Relaxed structures from a DFT study of interstitial O in a stack of orthorhombic Hf0.5Zr0.5O2 between W(001) electrodes

They can include metastable forms and reference structures, such as a clean host or a free molecule. Learned potentials proposed many of the starting structures, and made any amorphous part.

A periodic cell (Hf30O121W78Zr30), relaxed in r2SCAN:
259
Lattice="11.3919 0 0 0.3881 11.6729 0 0.2704 -0.4301 26.0584" pbc="T T T"
W 10.149 6.846 0.047
W 10.824 2.311 0.085
W 3.866 3.217 0.109
W 8.24 4.108 0.066
W 9.448 11.333 0.062
W 8.631 1.889 1.436
W 10.499 4.591 1.431
W 11.218 0.082 1.47
W 4.197 1.017 1.533
W 1.651 2.795 1.479
W 6.082 3.681 1.466
W 3.54 5.439 1.512
W 7.933 6.387 1.455
W 0.935 7.297 1.475
W 5.393 8.22 1.495
W 9.764 9.049 1.465
W 2.76 9.933 1.453
W 7.203 10.846 1.455
W 2.023 0.531 3.103
W 6.431 1.424 3.07
W 10.844 2.336 3.102
W 3.858 3.231 3.138
W 8.281 4.118 3.106
W 1.287 5.016 3.072
W 5.731 5.931 3.084
W 10.119 6.815 3.116
W 3.148 7.709 3.07
W 7.567 8.606 3.112
W 0.576 9.501 3.12
W 4.977 10.407 3.066
W 9.405 11.278 3.104
W 11.233 0.082 4.615
W 4.232 0.979 4.607
W 8.637 1.851 4.595
W 1.669 2.777 4.615
W 6.066 3.672 4.609
W 10.468 4.569 4.6
W 3.493 5.483 4.634
W 7.901 6.357 4.622
W 0.915 7.253 4.649
W 5.351 8.164 4.627
W 2.781 9.966 4.605
W 7.199 10.836 4.587
W 9.767 9.017 4.682
W 6.44 1.437 6.211
W 10.842 2.321 6.214
W 8.252 4.067 6.25
W 1.271 4.969 6.216
W 5.687 5.876 6.216
W 3.114 7.728 6.199
W 4.979 10.403 6.198
W 9.407 11.25 6.199
W 2.043 0.536 6.277
W 3.861 3.262 6.26
W 10.056 6.734 6.314
W 7.569 8.573 6.29
W 0.622 9.525 6.258
W 4.287 1.017 7.624
W 7.22 10.829 7.572
W 11.156 0.072 7.664
W 8.777 1.8 7.729
W 1.687 2.775 7.69
W 6.007 3.676 7.691
W 10.431 4.476 7.672
W 7.759 6.224 7.693
W 5.237 8.118 7.67
W 2.883 9.976 7.731
W 3.372 5.556 7.807
W 0.798 7.214 7.763
W 10.138 8.973 7.935
O 7.444 0.018 9.249
O 10 0.974 9.296
O 2.013 6.114 9.321
O 4.548 7.028 9.26
O 4.5 0.869 9.638
O 0.922 2.387 9.668
O 5.978 3.444 9.694
O 11.124 4.667 9.702
O 3.123 10.307 9.702
Hf 2.425 0.727 9.794
O 7.461 6.082 9.827
Hf 9.522 6.053 9.861
O 9.78 9.637 9.857
Hf 6.4 1.514 10.215
Hf 5.508 5.379 10.194
Hf 10.238 2.833 10.334
Hf 1.808 4.218 10.348
Hf 7.821 9.861 10.304
Hf 4.366 8.852 10.351
Hf 11.117 11.143 10.538
Hf 1.07 7.52 10.581
O 3.649 4.724 11.267
O 6.048 9.364 11.295
O 1.177 -0.004 11.401
O 2.687 2.277 11.415
O 8.059 2.275 11.371
O 9.365 4.516 11.404
O 10.617 7.007 11.384
O 0.526 9.314 11.437
O 2.814 8.159 11.603
O 7.445 11.457 11.57
O 5.157 6.942 11.655
O 10.466 1.356 11.825
O 0.423 3.579 11.949
O 1.469 5.922 11.895
O 8.323 8.595 11.969
O 5.362 1.498 12.116
O 3.94 10.621 12.116
O 5.921 4.321 12.167
O 9.94 10.73 12.211
Zr 1.021 1.736 12.714
Zr 4.223 3.068 12.671
Zr 10.194 8.752 12.737
Zr 8.561 0.746 12.782
Zr 7.787 4.074 12.791
Zr 10.98 5.316 12.788
Zr 3.445 6.35 12.756
Zr 2.141 10.018 12.753
Zr 5.754 11.106 12.796
O 7.999 6.116 12.925
Zr 6.709 7.629 12.88
O 1.107 -0.012 13.963
O 2.684 2.166 13.979
O 7.992 2.371 14.027
O 9.624 4.39 14.041
O 3.483 4.674 13.972
O 10.437 7.022 13.958
O 0.582 9.163 14.022
O 5.978 9.354 13.981
O 7.122 -0.122 14.094
O 5.079 6.786 14.146
O 2.606 7.37 14.402
O 0.245 2.603 14.536
O 4.667 0.299 14.612
O 9.795 0.654 14.552
O 5.256 2.973 14.605
O 0.815 5.299 14.553
O 9.527 9.595 14.601
O 3.235 9.94 14.62
O 7.614 7.694 14.849
O 7.132 4.795 14.899
Hf 8.729 6.053 15.207
Hf 2.764 0.287 15.321
Hf 6.346 1.434 15.335
Hf 9.729 2.634 15.311
Hf 1.896 3.709 15.292
Hf 0.711 7.321 15.288
Hf 4.313 8.382 15.349
Hf 11.218 10.733 15.265
Hf 5.191 4.94 15.379
Hf 7.629 9.703 15.351
O 10.3 6.825 16.442
O 0.945 -0.198 16.542
O 2.507 1.967 16.545
O 9.437 4.335 16.546
O 7.885 2.178 16.57
O 3.397 4.471 16.555
O 11.859 8.986 16.618
O 5.796 9.193 16.569
O 7.339 11.357 16.59
O 4.937 6.652 16.665
O 0.744 3.708 17.048
O 10.072 10.748 16.986
O 5.214 1.411 17.106
O 10.323 1.714 17.075
O 1.36 6.38 17.062
O 3.141 8.384 17.066
O 3.737 11.053 17.125
O 5.795 4.065 17.231
O 7.72 6.091 17.195
O 8.217 8.808 17.175
Zr 10.994 5.254 17.73
Zr 8.622 0.591 17.814
Zr 0.821 1.642 17.843
Zr 7.735 4.051 17.824
Zr 10.11 8.743 17.828
Zr 5.64 11.051 17.845
Zr 4.107 2.918 17.898
Zr 3.22 6.38 17.904
Zr 6.564 7.615 17.86
Zr 2.048 9.919 17.888
O 10.409 7.002 18.962
O 7.059 -0.137 19.097
O 1.136 -0.017 19.137
O 2.561 2.216 19.11
O 9.537 4.479 19.118
O 3.527 4.695 19.123
O 5.925 9.381 19.143
O 7.964 2.358 19.161
O 5.091 6.896 19.267
O 0.57 9.183 19.333
O 9.774 0.637 19.511
O 0.841 5.294 19.545
O 9.487 9.803 19.489
O 4.658 0.348 19.619
O 11.513 2.633 19.581
O 7.819 7.699 19.618
O 3.326 9.862 19.617
O 7.079 4.97 19.695
O 2.647 7.329 19.678
O 5.225 2.922 19.778
Hf 0.658 7.246 20.239
Hf 7.612 9.703 20.244
Hf 8.823 6.104 20.311
Hf 2.815 0.085 20.431
Hf 6.443 1.363 20.419
Hf 9.639 2.592 20.388
Hf 1.776 3.675 20.351
Hf 5.162 5.033 20.369
Hf 4.362 8.392 20.598
Hf 11.129 10.784 20.554
O 10.396 6.716 21.437
O 2.518 1.836 21.632
O 7.582 11.202 21.615
O 9.459 4.329 21.732
O 3.259 4.476 21.671
O 6.195 8.956 21.737
O 1.488 11.203 21.713
O 7.94 2.211 21.769
O 10.301 1.02 21.87
O 4.86 6.545 21.889
O 10.48 9.559 21.94
O 0.558 3.436 22.038
O 7.681 6.27 22.041
O 1.296 6.475 22.013
O 5.279 1.188 22.117
O 5.784 3.95 22.055
O 4.106 10.809 22.09
O 3.116 8.297 22.27
Zr 4.166 2.784 22.49
Zr 7.609 4.306 22.732
Zr 0.773 1.359 22.754
Zr 11.167 5.315 22.767
Zr 3.048 6.302 23.002
Zr 6.027 10.945 22.967
Zr 6.405 7.412 23.341
Zr 8.859 1.181 23.485
Zr 2.824 9.914 23.571
Zr 10.199 8.895 23.882
O 1.511 5.025 23.997
O 8.044 8.437 23.996
O 0.929 9.167 24.037
O 1.899 0.293 24.119
O 6.933 0.613 24.053
O 6.591 5.433 24.149
O 10.341 6.598 24.12
O 5.158 9.36 24.097
O 9.736 10.954 24.108
O 10.817 1.849 24.213
O 8.459 3.203 24.213
O 3.798 3.091 24.318
W 6.466 0.698 25.949
W 1.732 4.954 25.896
W 5.107 10.132 25.927
W 2.401 0.013 26.038
W 5.961 5.743 25.972
W 3.585 7.028 26.004
W 0.898 9.126 26.047
W 7.816 8.194 26.051

A periodic cell (Hf30O121W78Zr30), relaxed in r2SCAN:
259
Lattice="11.3919 0 0 0.3881 11.6729 0 0.2704 -0.4301 26.0584" pbc="T T T"
W 10.168 6.878 0.046
W 10.835 2.337 0.085
W 3.894 3.246 0.101
W 8.26 4.156 0.059
W 9.458 11.383 0.062
W 8.646 1.932 1.436
W 10.514 4.633 1.435
W 7.213 10.887 1.439
W 11.236 0.117 1.47
W 4.208 1.049 1.537
W 1.671 2.837 1.473
W 6.103 3.725 1.462
W 3.557 5.48 1.51
W 7.949 6.431 1.46
W 0.95 7.336 1.475
W 5.401 8.256 1.507
W 9.774 9.093 1.456
W 2.768 9.97 1.458
W 2.041 0.569 3.105
W 6.449 1.474 3.062
W 10.865 2.38 3.093
W 3.878 3.275 3.128
W 8.303 4.174 3.103
W 1.299 5.057 3.067
W 5.746 5.976 3.085
W 10.13 6.864 3.12
W 3.16 7.743 3.072
W 7.577 8.652 3.111
W 0.589 9.538 3.128
W 4.986 10.444 3.063
W 9.427 11.324 3.096
W 7.215 10.896 4.55
W 11.253 0.111 4.62
W 4.251 1.022 4.603
W 8.663 1.919 4.589
W 1.693 2.816 4.606
W 6.087 3.727 4.601
W 10.481 4.624 4.615
W 3.51 5.516 4.632
W 7.918 6.424 4.635
W 0.928 7.297 4.64
W 5.361 8.198 4.646
W 2.791 10 4.619
W 9.781 9.075 4.673
W 6.489 1.506 6.205
W 10.878 2.355 6.172
W 8.251 4.169 6.242
W 1.273 5.006 6.205
W 5.702 5.923 6.229
W 3.112 7.743 6.194
W 5.001 10.437 6.182
W 9.421 11.301 6.201
W 2.058 0.567 6.288
W 3.886 3.292 6.253
W 10.087 6.815 6.346
W 7.563 8.642 6.298
W 0.639 9.552 6.292
W 7.201 10.953 7.487
W 4.299 1.056 7.61
W 11.14 0.121 7.697
W 8.936 1.941 7.715
W 1.701 2.834 7.679
W 6.039 3.711 7.688
W 10.397 4.445 7.712
W 7.778 6.405 7.734
W 0.896 7.218 7.717
W 2.964 9.965 7.748
W 3.41 5.536 7.829
W 5.167 8.035 7.768
W 10.027 9.139 7.889
O 9.866 0.983 9.344
O 1.982 6.133 9.293
O 4.457 6.924 9.289
O 7.207 11.171 9.399
O 4.432 0.963 9.615
O 0.897 2.405 9.628
O 6.031 3.373 9.664
O 11.083 4.703 9.696
O 3.136 10.318 9.707
Hf 2.383 0.743 9.769
O 9.691 9.78 9.815
O 7.409 6.048 9.916
Hf 9.454 6.071 9.914
Hf 7.724 9.296 9.963
Hf 6.398 1.366 10.238
Hf 5.491 5.301 10.218
Hf 1.786 4.221 10.348
Hf 10.189 2.85 10.396
Hf 4.348 8.843 10.414
Hf 1.062 7.497 10.587
Hf 11.075 11.151 10.553
O 8.084 2.278 11.337
O 3.635 4.694 11.271
O 6.092 9.326 11.275
O 1.191 -0.014 11.405
O 2.637 2.286 11.413
O 9.341 4.524 11.431
O 10.631 6.984 11.388
O 0.504 9.302 11.386
O 7.129 -0.169 11.644
O 2.78 8.119 11.625
O 5.14 6.921 11.666
O 10.467 1.328 11.826
O 8.356 8.462 11.841
O 0.37 3.552 11.921
O 1.462 5.88 11.885
O 5.307 1.451 12.062
O 3.986 10.486 12.108
O 5.903 4.277 12.165
O 10.032 10.709 12.314
Zr 1.008 1.715 12.72
Zr 4.205 3.03 12.664
Zr 10.174 8.735 12.724
Zr 2.138 10.005 12.735
Zr 8.563 0.71 12.779
Zr 7.77 4.038 12.801
Zr 10.974 5.297 12.804
Zr 3.439 6.322 12.77
Zr 5.83 11.058 12.767
Zr 6.709 7.602 12.874
O 7.978 6.076 12.963
O 1.108 -0.037 13.96
O 2.678 2.139 13.975
O 7.978 2.334 14.021
O 9.616 4.356 14.044
O 3.474 4.642 13.973
O 10.425 6.996 13.955
O 0.595 9.119 13.999
O 5.995 9.319 13.971
O 7.128 -0.165 14.132
O 5.083 6.753 14.148
O 2.613 7.331 14.423
O 11.632 2.588 14.533
O 0.813 5.277 14.548
O 4.668 0.272 14.584
O 9.79 0.633 14.595
O 5.253 2.943 14.591
O 9.525 9.546 14.613
O 3.229 9.915 14.618
O 7.615 7.674 14.846
O 7.128 4.754 14.92
Hf 8.72 6.027 15.207
Hf 11.218 10.703 15.247
Hf 2.775 0.26 15.312
Hf 6.337 1.4 15.335
Hf 9.717 2.607 15.316
Hf 1.895 3.683 15.295
Hf 0.703 7.304 15.282
Hf 4.311 8.359 15.347
Hf 5.186 4.912 15.38
Hf 7.629 9.68 15.365
O 10.298 6.804 16.438
O 0.938 -0.218 16.536
O 2.503 1.945 16.541
O 9.435 4.315 16.549
O 7.878 2.155 16.57
O 3.394 4.447 16.555
O 11.86 8.966 16.608
O 5.794 9.171 16.568
O 7.332 11.334 16.61
O 4.934 6.629 16.665
O 0.745 3.691 17.05
O 10.074 10.729 16.983
O 5.201 1.39 17.1
O 10.317 1.708 17.094
O 1.358 6.364 17.061
O 3.145 8.368 17.068
O 3.736 11.035 17.122
O 5.789 4.044 17.237
O 7.716 6.073 17.198
O 8.215 8.785 17.186
Zr 10.992 5.238 17.726
Zr 8.622 0.57 17.814
Zr 0.818 1.624 17.839
Zr 7.731 4.033 17.822
Zr 10.112 8.73 17.823
Zr 4.104 2.899 17.9
Zr 3.217 6.365 17.901
Zr 6.562 7.596 17.863
Zr 2.047 9.906 17.881
Zr 5.635 11.033 17.853
O 10.406 6.988 18.958
O 7.058 -0.148 19.103
O 1.128 -0.032 19.135
O 2.56 2.192 19.113
O 9.537 4.465 19.117
O 3.52 4.679 19.122
O 5.922 9.366 19.147
O 7.96 2.345 19.161
O 5.089 6.881 19.266
O 0.568 9.171 19.327
O 9.769 0.626 19.518
O 0.841 5.283 19.543
O 9.488 9.792 19.488
O 4.66 0.34 19.623
O 11.518 2.618 19.588
O 7.815 7.688 19.624
O 3.326 9.859 19.618
O 7.081 4.959 19.703
O 2.649 7.321 19.676
O 5.224 2.913 19.779
Hf 0.66 7.234 20.231
Hf 7.614 9.695 20.245
Hf 1.78 3.666 20.349
Hf 8.828 6.096 20.306
Hf 2.811 0.084 20.428
Hf 6.445 1.356 20.422
Hf 9.638 2.588 20.384
Hf 5.159 5.022 20.367
Hf 11.134 10.78 20.546
Hf 4.363 8.385 20.593
O 10.4 6.714 21.433
O 2.525 1.838 21.635
O 7.579 11.2 21.614
O 9.465 4.328 21.73
O 3.263 4.475 21.668
O 6.192 8.957 21.739
O 1.487 11.21 21.71
O 7.941 2.215 21.772
O 10.303 1.03 21.873
O 4.865 6.543 21.886
O 10.481 9.563 21.941
O 0.57 3.445 22.044
O 7.693 6.274 22.044
O 1.301 6.48 22.01
O 5.283 1.196 22.124
O 5.783 3.95 22.058
O 4.107 10.82 22.095
O 3.124 8.303 22.273
Zr 4.167 2.79 22.502
Zr 7.612 4.31 22.726
Zr 0.776 1.367 22.751
Zr 11.171 5.323 22.769
Zr 3.055 6.308 23
Zr 6.03 10.954 22.968
Zr 6.417 7.418 23.333
Zr 8.871 1.201 23.488
Zr 2.836 9.922 23.575
Zr 10.209 8.912 23.879
O 6.946 0.622 24.048
O 1.514 5.046 24.001
O 8.047 8.461 23.995
O 0.933 9.194 24.039
O 1.908 0.306 24.117
O 6.598 5.438 24.15
O 10.354 6.624 24.118
O 5.161 9.375 24.106
O 9.752 10.972 24.11
O 10.83 1.868 24.215
O 8.476 3.225 24.213
O 3.803 3.161 24.323
W 6.465 0.736 25.937
W 1.735 4.988 25.9
W 5.118 10.164 25.928
W 2.412 0.05 26.037
W 5.976 5.782 25.968
W 3.604 7.062 25.999
W 7.816 8.223 26.047
W 0.907 9.151 26.052

A periodic cell (Hf30O121W78Zr30), relaxed in r2SCAN:
259
Lattice="11.3919 0 0 0.3881 11.6729 0 0.2704 -0.4301 26.0584" pbc="T T T"
W 10.2 6.853 0.039
W 10.857 2.351 0.088
W 3.971 3.238 0.081
W 8.299 4.156 0.067
W 9.468 11.37 0.057
W 8.674 1.928 1.43
W 10.548 4.629 1.445
W 9.805 9.089 1.441
W 2.801 9.978 1.43
W 7.239 10.891 1.44
W 11.255 0.12 1.456
W 4.221 1.036 1.542
W 1.698 2.827 1.458
W 6.138 3.717 1.461
W 3.582 5.473 1.5
W 7.978 6.427 1.456
W 0.986 7.336 1.462
W 5.433 8.251 1.485
W 2.063 0.576 3.094
W 6.472 1.462 3.057
W 10.892 2.383 3.099
W 3.9 3.273 3.12
W 8.335 4.165 3.104
W 1.337 5.054 3.065
W 5.782 5.969 3.067
W 10.171 6.866 3.1
W 3.202 7.746 3.051
W 7.614 8.648 3.104
W 0.621 9.549 3.097
W 5.019 10.441 3.058
W 9.442 11.328 3.092
W 11.272 0.131 4.603
W 4.274 1.018 4.597
W 8.678 1.9 4.575
W 1.706 2.823 4.602
W 6.108 3.703 4.591
W 10.521 4.638 4.622
W 3.547 5.518 4.625
W 7.961 6.4 4.631
W 0.986 7.305 4.607
W 5.408 8.199 4.612
W 9.816 9.086 4.638
W 2.825 10.006 4.581
W 7.235 10.876 4.574
W 6.487 1.474 6.2
W 10.877 2.398 6.218
W 3.895 3.288 6.241
W 8.292 4.092 6.216
W 1.307 5.03 6.219
W 5.747 5.909 6.193
W 3.184 7.778 6.17
W 0.684 9.57 6.218
W 5.021 10.431 6.188
W 9.445 11.299 6.19
W 2.076 0.572 6.255
W 10.174 6.891 6.282
W 7.621 8.6 6.297
W 4.302 1.039 7.603
W 1.683 2.823 7.648
W 7.241 10.853 7.554
W 11.17 0.096 7.671
W 8.831 1.899 7.69
W 6.047 3.7 7.654
W 7.907 6.156 7.72
W 1.019 7.295 7.667
W 5.322 8.146 7.663
W 2.907 9.995 7.702
W 10.379 4.761 7.764
W 3.484 5.578 7.809
W 10.117 9.268 7.852
O 4.549 6.982 9.206
O 7.36 -0.03 9.31
O 10.016 0.992 9.28
O 1.985 6.264 9.28
O 4.447 0.89 9.619
O 1.024 2.48 9.628
O 6.035 3.415 9.668
O 11.031 4.821 9.743
O 7.267 6.153 9.669
O 3.132 10.295 9.68
Hf 2.402 0.683 9.779
O 9.698 9.629 9.805
Hf 10.413 2.804 10.237
Hf 1.757 4.401 10.222
Hf 5.362 5.278 10.191
Hf 6.33 1.468 10.255
Hf 4.286 8.766 10.326
Hf 7.714 9.799 10.263
Hf 9.13 5.823 10.448
Hf 11.036 11.101 10.518
Hf 0.899 7.513 10.572
O 3.507 4.633 11.307
O 10.416 7.105 11.26
O 5.978 9.219 11.315
O 1.102 -0.081 11.373
O 2.7 1.991 11.508
O 7.832 2.185 11.518
O 0.435 9.28 11.461
O 9.425 4.166 11.558
O 5.004 6.858 11.633
O 2.695 8.122 11.578
O 7.374 11.344 11.607
O 10.418 1.367 11.785
O 0.574 3.529 11.831
O 1.331 5.936 11.914
O 8.267 8.61 11.971
O 5.279 1.4 12.139
O 3.898 10.528 12.114
O 5.783 4.195 12.153
O 7.832 5.997 12.201
O 9.919 10.701 12.232
Zr 1.006 1.651 12.669
Zr 4.14 2.966 12.7
Zr 2.088 9.963 12.736
Zr 8.517 0.688 12.798
Zr 7.656 3.978 12.808
Zr 3.335 6.314 12.763
Zr 6.63 7.582 12.761
Zr 10.13 8.686 12.772
Zr 5.697 11.044 12.818
Zr 11.17 4.901 13.139
O 10.514 6.897 13.909
O 1.079 -0.034 13.972
O 3.447 4.63 14.001
O 0.554 9.143 14.045
O 5.941 9.292 13.997
O 7.104 -0.174 14.12
O 2.601 2.113 14.051
O 7.965 2.326 14.106
O 9.44 4.471 14.12
O 5.029 6.778 14.118
O 11.503 2.895 14.292
O 2.573 7.358 14.405
O 9.835 0.665 14.536
O 4.647 0.264 14.63
O 5.253 2.934 14.611
O 7.728 7.613 14.585
O 9.52 9.568 14.629
O 3.207 9.905 14.615
O 7.059 4.94 14.689
O 0.92 5.291 14.728
Hf 2.743 0.221 15.337
Hf 9.667 2.609 15.341
Hf 8.732 6.046 15.329
Hf 0.699 7.339 15.309
Hf 4.302 8.353 15.339
Hf 7.6 9.634 15.322
Hf 11.207 10.717 15.274
Hf 6.331 1.384 15.362
Hf 1.963 3.625 15.382
Hf 5.164 4.928 15.352
O 10.322 6.782 16.46
O 0.945 -0.252 16.558
O 2.485 1.909 16.581
O 7.884 2.119 16.614
O 9.404 4.287 16.604
O 3.405 4.424 16.591
O 11.846 8.958 16.65
O 5.814 9.113 16.566
O 7.332 11.281 16.601
O 4.924 6.612 16.666
O 10.35 1.66 17.027
O 0.714 3.654 17.034
O 10.06 10.719 16.983
O 5.212 1.375 17.117
O 1.361 6.378 17.114
O 3.141 8.362 17.067
O 8.239 8.68 17.077
O 3.754 10.996 17.119
O 5.842 4.021 17.155
O 7.678 6.051 17.159
Zr 11.019 5.22 17.765
Zr 10.095 8.723 17.841
Zr 8.637 0.541 17.852
Zr 0.813 1.599 17.897
Zr 4.151 2.893 17.947
Zr 7.723 4.002 17.902
Zr 3.215 6.376 17.932
Zr 6.546 7.587 17.898
Zr 2.059 9.888 17.921
Zr 5.642 11.024 17.865
O 10.429 6.989 18.97
O 7.065 -0.131 19.119
O 1.204 -0.034 19.141
O 2.572 2.236 19.127
O 9.551 4.483 19.15
O 3.571 4.694 19.137
O 5.974 9.372 19.139
O 8.01 2.334 19.206
O 5.1 6.903 19.303
O 0.575 9.179 19.374
O 9.469 9.828 19.443
O 9.847 0.63 19.493
O 0.87 5.273 19.539
O 4.663 0.351 19.62
O 11.523 2.637 19.582
O 7.861 7.694 19.598
O 3.365 9.845 19.625
O 5.296 2.922 19.729
O 7.08 4.983 19.689
O 2.658 7.332 19.688
Hf 0.677 7.227 20.248
Hf 8.849 6.1 20.34
Hf 7.627 9.693 20.275
Hf 9.673 2.583 20.438
Hf 1.797 3.667 20.384
Hf 5.165 5.037 20.408
Hf 2.846 0.056 20.479
Hf 6.462 1.353 20.459
Hf 11.127 10.766 20.591
Hf 4.361 8.392 20.663
O 10.422 6.715 21.448
O 7.573 11.208 21.622
O 2.541 1.825 21.663
O 9.469 4.331 21.744
O 3.296 4.44 21.672
O 6.207 8.936 21.739
O 1.473 11.21 21.698
O 7.952 2.21 21.795
O 10.302 1.025 21.88
O 4.865 6.529 21.919
O 10.395 9.563 21.929
O 0.558 3.417 22.037
O 7.682 6.262 22.037
O 1.331 6.418 21.993
O 5.256 1.176 22.127
O 5.8 3.903 22.05
O 4.116 10.747 22.101
O 3.105 8.27 22.294
Zr 4.17 2.785 22.566
Zr 7.617 4.306 22.747
Zr 0.791 1.336 22.77
Zr 11.187 5.311 22.791
Zr 6.035 10.95 22.999
Zr 3.059 6.285 23.065
Zr 6.413 7.41 23.37
Zr 8.885 1.202 23.518
Zr 2.855 9.849 23.656
Zr 10.194 8.905 23.926
O 6.953 0.642 24.044
O 1.517 5.032 24
O 8.055 8.444 23.989
O 0.924 9.182 24.023
O 1.937 0.266 24.105
O 6.598 5.424 24.148
O 10.356 6.611 24.116
O 5.207 9.346 24.118
O 9.768 10.979 24.105
O 10.85 1.866 24.216
O 8.512 3.237 24.218
O 3.787 3.308 24.347
W 6.441 0.771 25.923
W 1.74 4.973 25.918
W 5.171 10.167 25.933
W 2.414 0.054 26.041
W 5.983 5.771 25.975
W 3.618 7.085 25.987
W 7.847 8.226 26.049
W 0.927 9.15 26.043
